Relaxed structures from a DFT study of gaseous SiH2Br; name: bromosilyl radical

They can include metastable forms and fragments. An ion may have rearranged or come apart. Learned potentials proposed many of the starting structures.

The neutral form of SiH2Br (1 Br, 2 H and 1 Si atoms, doublet), relaxed in ωB97X-D3(BJ):
4
pbc="F F F"
Si -0.275 0.044 -0.38
H 0.804 -0.757 -1.01
H 0.121 1.469 -0.257
Br -0.649 -0.756 1.647

The cation of SiH2Br (1 Br, 2 H and 1 Si atoms, charge +1, singlet), relaxed in ωB97X-D3(BJ):
4
pbc="F F F"
Si 0.065 0.065 -0.14
H 0.662 -0.832 -1.135
H 0.021 1.519 -0.331
Br -0.749 -0.752 1.605

The anion of SiH2Br (1 Br, 2 H and 1 Si atoms, charge -1, singlet), relaxed in ωB97X-D3(BJ):
4
pbc="F F F"
Si -0.487 0.064 -0.579
H 0.81 -0.683 -0.906
H 0.25 1.357 -0.218
Br -0.573 -0.737 1.703
